Relaxed crystal structures

TmNb2Al4 (I4/mmm), relaxed in r2SCAN+rVV10:
{"group": "I4/mmm", "cell": {"a": 6.834, "c": 5.447}, "sites": [["Tm", "2a", 0, 0, 0], ["Nb", "4d", 0, 0.5, 0.25], ["Al", "8h", 0.3057, 0.3057, 0]]}

NbZn3 (Pm-3m), relaxed in r2SCAN+rVV10:
{"group": "Pm-3m", "cell": {"a": 3.887}, "sites": [["Nb", "1a", 0, 0, 0], ["Zn", "3c", 0, 0.5, 0.5]]}

Zn (Fm-3m), relaxed in r2SCAN+rVV10:
{"group": "Fm-3m", "cell": {"a": 3.833}, "sites": [["Zn", "4a", 0, 0, 0]]}

NbSi (Cmcm), relaxed in r2SCAN+rVV10:
{"group": "Cmcm", "cell": {"a": 3.502, "b": 9.396, "c": 3.709}, "sites": [["Nb", "4c", 0, 0.142, 0.25], ["Si", "4c", 0, 0.4204, 0.25]]}

NbSi (Pnma), relaxed in r2SCAN+rVV10:
{"group": "Pnma", "cell": {"a": 6.498, "b": 3.75, "c": 5.017}, "sites": [["Nb", "4c", 0.178, 0.25, 0.1282], ["Si", "4c", 0.0435, 0.25, 0.6394]]}

Nb5Si2As (I4/mcm), relaxed in r2SCAN+rVV10:
{"group": "I4/mcm", "cell": {"a": 6.59, "c": 11.878}, "sites": [["Nb", "4c", 0, 0, 0], ["Nb", "16l", 0.1647, 0.6647, 0.1478], ["Si", "8h", 0.3704, 0.8704, 0], ["As", "4a", 0, 0, 0.25]]}

NbRhSi (Pnma), relaxed in r2SCAN+rVV10:
{"group": "Pnma", "cell": {"a": 6.398, "b": 3.739, "c": 7.293}, "sites": [["Nb", "4c", 0.0251, 0.25, 0.1736], ["Rh", "4c", 0.1445, 0.25, 0.563], ["Si", "4c", 0.2692, 0.25, 0.8758]]}
